Relaxed structures: Fm-3m HfN(100) on P-3m1 Ag2BaS2(0001)

5 cells of HfN(100) on 3 of Ag2BaS2(0001), with [001] along [11-20]; the film is strained by +0.2% and −3.6% in the plane and +0.8% along its normal. The learned potential PET-MAD placed the film on the substrate, for up to three pairs of terminations. DFT then relaxed up to 6 Å on each side of the interface, with the rest of the substrate held and the rest of the film rigid, and the same atoms of each slab alone.

The interface (24 Ag, 12 Ba, 30 Hf, 30 N and 24 S atoms), relaxed in r2SCAN+rVV10:
120
Lattice="4.3526 0 0 -2.1763 11.3084 0 0 0 53.76" pbc="T T F"
Ag 2.178 1.255 6.546
Ag 0.002 5.025 6.546
Ag 2.178 8.794 6.546
S 0.001 2.513 7.019
S 2.178 6.282 7.019
S 0.001 10.052 7.019
Ba 0.002 0 8.948
Ba 2.179 3.77 8.948
Ba 0.002 7.539 8.948
S 2.179 1.255 10.791
S 0.003 5.025 10.791
S 2.179 8.794 10.791
Ag 0 2.513 11.675
Ag 2.176 6.282 11.675
Ag 0 10.052 11.675
Ag 2.176 1.256 13.455
Ag 0 5.026 13.455
Ag 2.176 8.795 13.455
S 0 2.513 14.323
S 2.176 6.282 14.323
S 0 10.052 14.323
Ba 0 0 16.166
Ba 2.176 3.769 16.166
Ba 0 7.539 16.166
S 2.176 1.256 18.01
S 0 5.026 18.01
S 2.176 8.795 18.01
Ag 0 2.513 18.878
Ag 2.176 6.282 18.878
Ag 0 10.052 18.878
Ag 2.176 1.256 20.658
Ag 0 5.026 20.658
Ag 2.176 8.795 20.658
S 0 2.513 21.526
S 2.176 6.282 21.526
S 0 10.052 21.526
Ba 0 0 23.369
Ba 2.176 3.769 23.369
Ba 0 7.539 23.369
S 2.176 1.256 25.212
S 0 5.026 25.212
S 2.176 8.795 25.212
Ag 0 2.513 26.081
Ag 2.176 6.282 26.081
Ag 0 10.052 26.081
Ag 2.176 1.256 27.861
Ag 0 5.026 27.861
Ag 2.176 8.795 27.861
S -0.002 2.528 28.757
S 2.175 6.299 28.777
S 0.004 10.02 28.752
Ba 0.009 0.002 30.528
Ba 2.174 3.781 30.568
Ba -0.001 7.524 30.624
S 2.191 1.293 32.356
S -0.017 5.002 32.68
S 2.183 8.701 32.759
Ag 0.014 10.117 32.927
Ag 0.013 2.444 33.201
Ag 2.156 6.18 33.176
Hf -0.042 5.538 35.609
Hf 2.135 7.873 35.63
Hf -0.046 0.96 35.745
Hf 2.131 3.23 35.718
N -0.047 3.272 35.693
N 2.133 5.51 35.651
N -0.041 7.809 35.694
N 2.131 1.002 35.774
Hf -0.045 10.061 35.782
N 2.133 10.072 35.757
N -0.042 5.536 37.815
N 2.135 7.793 37.839
N -0.044 1.009 37.886
N 2.131 3.276 37.858
N -0.044 10.058 37.898
Hf 2.132 1.012 38.038
Hf -0.045 3.281 38
Hf 2.134 5.551 37.963
Hf -0.042 7.784 37.997
Hf 2.132 10.04 38.049
Hf -0.043 1.02 40.2
Hf 2.134 3.275 40.178
Hf -0.043 5.539 40.167
Hf 2.132 7.791 40.18
Hf -0.043 10.058 40.204
N 2.133 1.011 40.325
N -0.042 3.281 40.303
N 2.133 5.535 40.281
N -0.045 7.796 40.3
N 2.133 10.059 40.327
N -0.043 1.015 42.516
Hf 2.133 1.015 42.516
Hf -0.043 3.277 42.516
N 2.133 3.277 42.516
N -0.043 5.538 42.516
Hf 2.133 5.538 42.516
Hf -0.043 7.8 42.516
N 2.133 7.8 42.516
N -0.043 10.062 42.516
Hf 2.133 10.062 42.516
Hf -0.043 1.014 44.78
N 2.134 1.014 44.792
N -0.042 3.276 44.792
Hf 2.133 3.276 44.78
Hf -0.043 5.538 44.78
N 2.134 5.538 44.792
N -0.042 7.799 44.792
Hf 2.133 7.8 44.78
Hf -0.043 10.061 44.78
N 2.134 10.061 44.792
Hf 2.136 1.015 46.95
Hf -0.04 3.277 46.95
Hf 2.136 5.538 46.95
Hf -0.04 7.8 46.95
Hf 2.136 10.062 46.95
N -0.041 1.015 47.173
N 2.136 3.277 47.173
N -0.041 5.538 47.173
N 2.136 7.8 47.173
N -0.041 10.062 47.173

The strained slab of Fm-3m HfN(100) alone (30 Hf and 30 N atoms), relaxed in r2SCAN+rVV10:
60
Lattice="4.3526 0 0 -2.1763 11.3084 0 0 0 25.6" pbc="T T F"
N 2.131 1.011 7.05
N -0.046 3.272 7.05
N 2.131 5.534 7.049
N -0.046 7.796 7.05
N 2.131 10.057 7.049
Hf -0.046 1.011 7.217
Hf 2.131 3.273 7.217
Hf -0.046 5.534 7.217
Hf 2.131 7.796 7.217
Hf -0.046 10.058 7.217
N -0.045 1.012 9.336
N 2.131 3.272 9.336
N -0.045 5.535 9.336
N 2.131 7.796 9.336
N -0.045 10.057 9.336
Hf 2.131 1.01 9.434
Hf -0.045 3.274 9.434
Hf 2.131 5.534 9.434
Hf -0.045 7.796 9.434
Hf 2.131 10.058 9.434
Hf -0.045 1.011 11.607
Hf 2.131 3.273 11.606
Hf -0.045 5.534 11.606
Hf 2.131 7.796 11.606
Hf -0.045 10.058 11.606
N 2.131 1.012 11.721
N -0.045 3.273 11.721
N 2.131 5.535 11.721
N -0.045 7.797 11.721
N 2.131 10.058 11.721
N -0.045 1.012 13.931
Hf 2.132 1.012 13.931
Hf -0.045 3.273 13.931
N 2.132 3.273 13.931
N -0.045 5.535 13.931
Hf 2.132 5.535 13.931
Hf -0.045 7.796 13.931
N 2.132 7.796 13.931
N -0.045 10.058 13.931
Hf 2.132 10.058 13.931
Hf -0.045 1.011 16.195
N 2.132 1.011 16.208
N -0.044 3.272 16.208
Hf 2.131 3.272 16.195
Hf -0.045 5.534 16.195
N 2.132 5.534 16.208
N -0.044 7.796 16.208
Hf 2.131 7.796 16.195
Hf -0.045 10.057 16.195
N 2.132 10.057 16.208
Hf 2.134 1.011 18.365
Hf -0.042 3.273 18.365
Hf 2.134 5.535 18.365
Hf -0.042 7.796 18.365
Hf 2.134 10.058 18.365
N -0.042 1.011 18.588
N 2.134 3.273 18.588
N -0.042 5.535 18.588
N 2.134 7.796 18.588
N -0.042 10.058 18.588
